Relaxed structures: amorphous W51B39Si10

A learned potential made each cell by melting and quenching, and DFT then relaxed it at 0 K.

A cell of the glass, with its volume free (B38Si10W50), relaxed in r2SCAN:
98
Lattice="10.6187 0 0 0 10.6187 0 0 0 10.6187" pbc="T T T"
B 6.497 0.419 0.068
Si 6.718 2.638 0.137
W 8.649 0.801 0.206
W 4.276 2.038 0.153
Si 5.125 4.819 0.177
W 8.293 8.2 0.22
W 9.768 6.045 0.28
Si 0.088 9.916 0.291
W 1.062 2.723 0.446
W 4.115 7.268 0.528
Si 1.481 6.699 0.742
Si 2.195 0.562 0.945
W 4.475 9.924 0.95
B 5.952 8.281 1.11
W 8.722 3.702 1.209
B 1.456 4.602 1.668
W 6.539 6.272 1.669
B 10.612 7.483 1.99
W 2.005 8.639 2.155
W 6.897 9.889 2.18
W 9.519 9.616 2.34
W 3 2.903 2.363
W 5.69 3.69 2.381
W 3.308 5.733 2.445
Si 5.428 1.239 2.455
Si 8.709 7.097 2.59
Si 0.288 2.977 2.79
W 8.312 1.718 2.96
B 0.818 10.241 3.232
W 10.559 5.498 3.317
W 4.719 8.076 3.337
W 3.058 0.116 3.381
B 5.392 5.689 3.519
B 9.121 3.808 3.557
B 9.993 0.438 4.006
B 4.262 4.344 3.974
B 8.228 10.441 4.037
B 6.572 2.681 4.115
B 1.93 2.098 4.259
W 7.549 5.245 4.266
Si 2.171 7.05 4.256
W 0.059 8.334 4.334
W 7.675 8.415 4.508
W 4.382 2.216 4.612
W 2.06 4.333 4.627
W 5.526 10.327 4.554
B 9.173 6.702 4.719
B 8.111 3.145 4.858
W 1.178 0.179 5.304
W 10.34 2.48 5.272
W 4.332 6.183 5.383
B 3.46 0.392 5.663
B 4.07 3.928 5.85
W 3.466 8.794 5.892
B 9.297 7.953 6.034
B 7.995 6.666 6.077
W 9.119 10.357 6.133
B 8.355 2.102 6.195
W 6.302 2.858 6.338
W 0.001 5.923 6.344
B 6.935 10.04 6.301
B 0.968 3.937 6.447
B 6.443 5.821 6.451
B 2.16 6.961 6.52
W 5.997 8.103 6.613
W 2.47 2.312 6.727
B 5.053 4.769 6.898
B 7.315 0.974 6.96
W 8.521 4.315 7.002
W 5.082 0.622 7.217
W 0.522 8.74 7.185
B 0.307 0.706 7.389
W 2.758 5.021 7.43
W 2.436 10.445 7.741
B 6.526 4.589 7.764
B 2.585 8.048 7.86
W 9.172 1.82 8.172
W 8.798 7.486 8.17
W 0.456 3.752 8.515
W 5.106 6.176 8.533
W 4.784 3.323 8.576
B 9.605 5.452 8.648
W 7.171 9.957 8.598
B 3.441 1.553 8.651
W 0.945 6.544 8.817
W 4.562 8.79 8.791
Si 9.638 10.059 8.776
B 2.506 2.977 9.011
B 6.699 7.789 8.981
B 3.117 6.919 9.171
B 8.977 4.01 9.381
B 5.279 0.163 9.562
W 7.401 5.505 9.645
B 10.428 8.264 9.578
B 3.451 0.157 9.711
W 2.109 8.887 9.952
B 9.706 2.689 10.122
W 2.69 4.788 10.306

A cell of the glass, with its volume free (B40Si10W52), relaxed in r2SCAN:
102
Lattice="10.6466 0 0 0 10.6466 0 0 0 10.6466" pbc="T T T"
W 9.258 1.031 0.12
W 0.439 3.507 0.143
B 3.493 4.759 0.168
W 4.307 10.578 0.544
W 6.311 2.078 0.625
W 6.597 8.311 0.629
W 1.408 0.075 0.746
W 3.23 2.516 0.783
Si 0.912 8.271 0.834
B 0.181 5.678 1.008
B 6.762 6.07 1.028
B 7.525 10.569 0.963
W 3.707 8.092 1.239
B 3.36 5.915 1.392
W 8.05 4.235 1.671
W 5.13 4.515 1.735
W 9.117 7.051 1.796
B 9.824 2.706 1.907
B 10.394 1.13 2.007
B 6.052 0.045 2.063
B 3.014 0.56 2.286
B 5.37 9.069 2.445
Si 7.682 9.224 2.581
W 7.935 1.357 2.745
W 1.572 2.242 2.749
W 1.639 6.696 2.72
W 10.099 9.774 2.679
Si 2.005 9.38 2.845
B 6.527 3.239 2.917
Si 2.749 4.399 2.862
W 10.39 4.614 2.922
W 4.769 1.708 2.989
W 6.371 6.924 3.092
B 4.172 6.019 3.25
B 8.61 5.951 3.709
B 10.271 6.806 3.765
W 3.928 8.224 3.956
W 10.103 2.005 4.197
B 8.618 10.512 4.269
B 6.535 2.259 4.391
W 6.205 10.307 4.359
W 8.079 3.91 4.493
W 5.121 4.2 4.605
W 8.679 8.195 4.553
Si 0.738 0.049 4.763
Si 3.109 2.607 4.758
W 3.215 10.642 4.821
B 5.082 6.437 4.871
W 0.939 8.218 5.035
W 1.267 4.309 5.102
W 9.793 5.8 5.739
W 7.162 6.182 5.68
W 3.092 6.248 5.795
W 8.118 1.526 5.904
B 8.43 9.95 5.858
W 5.15 1.617 5.972
B 9.835 3.539 6.017
W 5.429 8.322 6.076
B 6.584 3.342 6.173
B 10.288 1.004 6.336
B 9.843 8.938 6.41
B 1.028 6.373 6.511
Si 1.182 2.363 6.634
Si 2.97 8.614 6.552
B 8.588 7.732 6.719
B 3.041 1.325 6.846
W 3.392 3.734 7.05
Si 6.636 10.299 7.033
W 5.267 5.592 7.319
W 1.196 10.298 7.255
W 8.203 4.194 7.497
B 8.494 6.372 7.647
B 4.336 1.964 8.019
W 0.856 4.584 7.982
B 1.873 6.761 7.952
W 4.214 10.347 8.033
W 9.077 10.354 7.988
W 10.4 7.541 8.121
W 6.648 2.006 8.225
B 3.502 6.633 8.168
B 4.704 7.849 8.225
W 9.982 2.224 8.296
W 6.951 7.958 8.397
W 2.226 1.912 8.988
B 6.487 4.818 8.953
B 9.653 4.291 9.204
W 2.758 8.468 9.324
B 1.959 10.439 9.3
B 0.27 0.332 9.35
W 4.712 3.641 9.452
B 4.812 1.373 9.607
B 2.445 4.054 9.606
W 6.699 10.417 9.596
B 4.979 8.791 9.744
B 10.49 5.559 9.781
W 8.177 6.059 9.85
Si 8.191 3.165 9.943
W 4.981 6.412 10.092
W 1.918 6.18 10.286
B 10.219 7.067 10.428
W 9.159 9.009 10.432
B 6.51 4.593 10.638

A cell of the glass, with its volume free (B38Si10W50), relaxed in r2SCAN:
98
Lattice="10.5422 0 0 0 10.5422 0 0 0 10.5422" pbc="T T T"
B 2.444 2.356 0.016
B 4.814 10.405 0.028
B 0.72 2.336 0.145
Si 3.244 6.941 0.232
B 7.717 1.607 0.289
Si 0.835 5.366 0.416
B 6.45 8.738 0.374
W 6.383 6.533 0.95
W 8.711 8.851 1.004
W 0.762 7.963 1.133
W 0.655 0.393 1.227
W 9.44 3.01 1.237
W 9.089 5.839 1.464
W 6.395 0.154 1.595
W 4.934 3.928 1.748
W 4.409 8.706 1.742
W 3.526 1.101 1.877
W 1.765 3.365 1.921
Si 8.815 0.634 1.96
Si 7.019 2.522 1.992
B 2.274 9.605 2.07
B 6.641 8.538 2.204
W 3.613 6.154 2.55
B 7.826 7.252 2.607
B 9.557 7.641 2.775
W 7.149 4.816 2.972
B 2.429 8.087 2.984
B 1.46 0.902 3.243
B 5.409 1.406 3.166
W 0.77 6.252 3.152
B 4.147 2.644 3.41
W 0.366 9.353 3.501
Si 9.731 4.119 3.552
B 5.882 3.002 3.658
W 8.213 9.306 3.73
B 2.387 4.764 3.895
W 6.013 7.149 3.906
B 4.03 8.119 3.928
W 9.76 1.455 4.056
W 5.531 9.863 4.143
W 2.232 2.472 4.545
W 2.788 9.936 4.494
W 4.57 4.563 4.555
W 8.636 6.55 4.734
B 0.896 4.735 4.751
W 2.553 6.971 5.03
Si 7.388 0.75 5.112
W 7.643 3.304 5.093
B 6.678 5.336 5.132
W 4.999 1.823 5.446
B 9.797 8.493 5.39
B 1.002 8.796 5.603
B 9.199 10.246 5.603
W 0.675 0.615 6.055
W 10.195 3.571 6.099
B 6.598 6.712 6.09
B 4.377 10.267 6.058
W 4.813 8.144 6.325
W 7.667 8.674 6.26
W 2.469 4.424 6.373
B 4.014 5.964 6.411
W 0.306 6.652 6.374
Si 2.949 1.133 6.619
W 5.676 4.389 7.078
W 8.692 1.337 7.158
B 7.984 3.488 7.177
B 2.406 6.538 7.247
B 1.502 2.598 7.276
W 2.453 9.05 7.295
W 8.219 5.681 7.392
W 10.164 9.245 7.611
Si 6.187 1.952 7.694
B 6.045 6.695 7.8
B 6.207 9.101 7.811
B 10.484 2.471 8.083
W 4.514 0.092 8.26
W 0.689 4.873 8.417
B 9.834 6.83 8.447
W 3.539 2.859 8.461
W 3.898 5.805 8.63
W 1.563 0.906 8.833
W 1.363 7.43 9.088
W 7.712 7.755 9.099
W 7.791 3.24 9.285
W 7.024 10.482 9.344
W 4.949 8.15 9.37
B 9.008 9.505 9.438
B 10.136 3.262 9.63
W 9.565 1.043 9.651
B 9.871 7.977 9.767
Si 5.767 4.64 9.907
B 0.295 9.558 9.912
B 7.829 5.501 9.958
B 3.521 1.106 10.056
B 9.398 4.708 10.11
W 2.691 9.545 10.301
W 5.514 2.139 10.381
Si 3.176 4.311 10.531

A cell of the glass, with its volume free (B40Si10W52), relaxed in r2SCAN:
102
Lattice="10.6835 0 0 0 10.6835 0 0 0 10.6835" pbc="T T T"
W 9.655 1.267 0
W 3.725 3.258 0.083
W 0.885 3.264 0.259
B 4.881 9.631 0.295
W 6.192 4.408 0.379
B 4.035 5.492 0.707
W 1.549 7.847 0.715
W 1.739 0.399 0.78
Si 0.147 5.726 0.841
B 8.484 7.937 0.917
W 9.99 9.482 1.317
W 7.396 1.906 1.375
B 3.185 9.253 1.396
B 5.309 0.077 1.599
B 3.657 7.024 1.616
Si 6.873 6.557 1.825
W 8.819 4.326 1.899
B 9.77 2.39 2.01
W 4.923 2.158 2.132
B 4.588 4.503 2.097
B 9.089 0.729 2.168
Si 2.457 2.475 2.242
W 2.405 5.256 2.19
W 5.285 8.56 2.197
B 7.59 8.79 2.158
B 1.5 9.549 2.42
W 9.289 7.092 2.683
B 0.555 8.144 2.859
B 10.418 5.315 2.962
W 0.467 0.891 3.07
W 6.617 4.239 3.248
W 3.337 10.66 3.249
W 2.755 7.855 3.423
W 6.484 10.603 3.525
W 0.534 3.515 3.573
W 4.969 6.25 3.758
W 8.962 9.86 3.825
W 8.596 2.104 3.961
W 3.784 3.628 4.243
W 7.332 7.744 4.312
Si 5.982 2.114 4.47
W 0.662 6.437 4.47
Si 2.205 1.71 4.734
B 2.959 5.754 4.711
W 0.882 9.494 4.731
W 8.923 4.836 4.819
B 9.659 7.965 4.923
W 4.826 9.1 5.085
B 10.026 0.553 5.21
B 6.687 5.735 5.194
B 3.78 7.108 5.49
Si 1.748 4.316 5.623
B 2.911 10.212 5.551
B 2.702 8.428 5.691
B 5.81 0.239 5.82
Si 7.815 0.296 5.804
W 10.641 2.538 6.072
B 5.023 3.175 6.074
Si 8.014 2.852 6.233
B 5.966 7.322 6.206
B 0.027 7.529 6.364
W 4.737 5.28 6.457
B 1.987 0.657 6.628
B 10.425 5.724 6.592
W 8.366 6.865 6.645
B 5.417 1.707 6.722
B 7.07 4.919 6.661
B 0.061 0.403 6.843
W 9.401 9.34 6.772
W 3.074 2.579 6.972
W 2.073 6.454 7.01
W 1.494 9.233 7.389
W 4.166 0.127 7.493
W 6.678 9.205 7.464
W 4.142 8.091 7.575
W 8.907 4.51 7.922
W 8.843 1.248 8.036
W 6.275 3.296 8.026
W 0.904 4.166 7.987
B 6.343 1.061 8.305
B 3.933 6.072 8.421
W 6.29 6.331 8.493
W 1.071 1.328 8.622
B 8.286 7.98 8.636
W 10.478 6.944 8.658
B 2.389 3.086 9.132
B 1.99 7.781 9.126
B 3.26 1.578 9.239
B 10.084 2.972 9.224
B 5.132 9.464 9.192
W 0.164 9.585 9.58
B 10.314 4.829 9.74
B 4.56 5.156 9.711
W 2.956 9.815 9.676
W 2.242 5.515 9.819
Si 7.509 0.188 9.902
Si 8.018 3.165 9.886
B 9.175 8.169 10.115
W 5.124 0.992 10.221
W 4.277 7.503 10.279
W 6.823 8.481 10.303
W 8.355 6.022 10.385

A cell of the glass, with its volume free (B38Si10W50), relaxed in r2SCAN:
98
Lattice="10.5301 0 0 0 10.5301 0 0 0 10.5301" pbc="T T T"
W 5.129 9.312 0.047
B 7.601 5.793 0.111
W 6.172 1.498 0.203
W 0.851 5.8 0.182
W 1.387 1.659 0.589
B 10.525 3.568 0.578
B 1.519 9.878 0.83
Si 3.453 5.707 0.942
B 9.161 6.059 0.961
W 10.409 8.051 1.024
W 8.216 3.892 1.39
W 7.663 7.628 1.585
W 2.788 8.084 1.598
W 9.938 0.11 1.685
B 6.358 10.274 1.737
B 6.043 3.06 1.768
W 6.048 5.377 1.822
B 10.078 2.41 1.888
Si 5.128 7.652 2.119
B 4.687 9.72 2.145
Si 4.01 3.634 2.22
B 7.983 9.792 2.25
B 1.361 6.369 2.276
W 7.772 1.494 2.447
W 1.379 4.081 2.437
Si 2.658 0.766 2.781
B 9.298 8.685 2.848
W 5.045 1.279 2.967
B 9.658 3.399 3.286
W 1.028 9.488 3.345
W 8.578 5.346 3.525
B 1.917 7.418 3.519
W 3.682 5.766 3.609
W 0.568 1.698 3.882
W 6.301 3.587 3.939
B 1.299 5.859 3.905
B 8.124 7.881 3.944
W 3.682 8.988 3.974
W 6.375 9.56 3.984
W 6.143 6.808 4.307
W 3.191 2.848 4.434
W 8.88 10.382 4.406
B 6.824 1.321 4.577
W 10.221 7.395 4.565
W 0.47 4.248 5.115
W 8.639 2.72 5.246
B 8.109 6.623 5.245
B 0.175 9.5 5.398
Si 4.68 0.641 5.467
B 7.367 5.016 5.481
W 2.282 7.338 5.647
B 4.426 6.505 5.697
B 1.623 2.046 5.917
B 6.375 2.458 5.92
Si 2.744 4.849 5.908
W 2.209 10.253 5.941
W 5.107 4.36 6.097
W 8.145 8.507 6.27
W 4.959 8.671 6.313
B 3.285 1.745 6.553
W 7.057 0.485 6.743
W 9.336 5.593 6.695
W 10.098 0.555 6.765
W 6.55 6.47 7.136
W 0.288 8.287 7.315
Si 10.006 3.013 7.427
B 2.917 8.646 7.428
W 7.442 3.748 7.5
W 3.693 6.384 7.809
W 5.181 2.373 8.003
W 1.358 4.626 8.009
B 8.806 9.517 8.12
B 1.79 9.955 8.087
W 4.097 0.001 8.237
W 1.73 1.673 8.167
B 3.665 4.109 8.243
B 5.313 4.892 8.391
Si 6.503 8.908 8.373
B 8.68 0.638 8.501
B 10.436 6.269 8.494
B 4.419 8.308 8.602
B 1.592 6.664 8.696
B 7.294 1.566 8.809
B 7.311 5.549 8.942
W 8.571 7.465 9.141
W 9.265 4.566 9.445
B 0.512 3.064 9.462
B 0.309 7.689 9.455
W 0.003 10.031 9.507
B 7.291 3.088 9.623
W 2.427 8.413 9.62
B 2.275 0.12 9.746
W 5.685 6.756 9.905
Si 2.514 3.795 10.212
Si 3.753 1.564 10.273
W 9.143 1.862 10.297
W 5.018 3.909 10.371
W 7.872 9.836 10.372

A cell of the glass, with its volume free (B40Si10W52), relaxed in r2SCAN:
102
Lattice="10.6818 0 0 0 10.6818 0 0 0 10.6818" pbc="T T T"
W 2.826 3.157 0.009
W 1.914 6.275 0.31
W 9.794 6.923 0.298
W 6.198 3.54 0.43
W 6.386 6.663 0.401
B 1.022 1.867 0.495
W 0.945 9.178 0.509
B 0.298 4.865 0.64
W 7.7 9.129 0.606
B 9.617 10.194 0.673
B 4.519 2.073 0.926
Si 8.209 5.116 0.944
B 3.518 4.993 1.206
B 2.94 8.058 1.176
W 4.827 9.179 1.161
W 2.693 0.601 1.4
B 10.64 3.275 1.423
B 5.174 5.232 1.457
W 6.323 0.901 1.644
B 8.536 0.374 1.806
B 1.549 2.524 1.971
W 8.385 2.786 1.973
W 0.021 0.857 2.304
W 1.817 4.625 2.507
W 9.64 8.768 2.476
W 4.498 3.483 2.627
Si 6.556 7.885 2.557
Si 9.643 6.118 2.699
B 3.125 8.937 2.662
B 1.166 9.692 2.747
W 1.278 7.483 2.85
B 7.61 9.904 2.763
W 3.99 6.525 2.857
W 6.857 5.12 3.002
W 4.319 0.195 3.394
B 4.807 8.702 3.451
B 9.135 10.525 3.518
W 10.452 3.361 3.701
B 2.058 0.009 3.842
B 6.682 0.16 3.799
W 2.431 2.227 3.987
B 0.443 5.678 4.058
W 6.377 2.308 4.206
B 8.196 3.631 4.185
B 3.328 4.661 4.194
B 2.23 6.134 4.307
Si 8.293 7.136 4.27
B 5.118 5.077 4.404
W 8.922 1.515 4.694
W 5.834 7.306 4.909
W 0.28 9.728 4.895
W 2.992 8.641 4.959
B 4.417 1.391 5.174
W 8.123 9.533 5.235
W 9.278 5.162 5.496
W 1.528 4.371 5.59
W 5.509 10.011 5.552
Si 0.55 1.954 5.723
W 4.346 3.425 5.777
W 0.784 7.096 5.815
W 3.737 6.066 6.019
W 2.616 0.441 6.069
B 7.4 0.716 6.334
Si 6.323 5.343 6.488
B 4.507 8.264 6.468
W 7.532 3.201 6.596
W 7.885 7.439 6.743
B 9.867 8.772 6.751
B 0.138 5.097 7.083
W 9.649 0.508 7.2
B 3.045 7.754 7.238
W 5.308 1.288 7.266
B 2.888 4.166 7.298
W 1.358 9.124 7.624
B 9.363 4.281 7.726
B 7.672 1.373 7.943
B 4.868 9.552 7.892
W 9.945 6.796 8.114
W 5.415 7.246 8.123
B 3.383 10.4 8.148
Si 3.229 2.287 8.22
B 9.143 2.505 8.215
W 0.862 3.177 8.156
W 1.96 6.024 8.179
W 4.837 4.305 8.291
W 7.077 9.935 8.285
Si 6.71 2.779 8.944
W 7.627 5.198 8.92
B 10.305 1.613 9.178
Si 7.771 7.666 9.247
W 9.797 9.324 9.223
W 1.657 0.617 9.319
B 0.851 7.678 9.466
W 3.207 8.543 9.551
B 1.057 4.565 9.775
B 5.697 8.736 9.826
W 4.475 0.744 9.933
Si 4.189 5.872 10.015
W 8.293 1.066 10.133
W 9.527 3.715 10.106
B 6.281 10.374 10.373
B 10.581 0.648 10.608
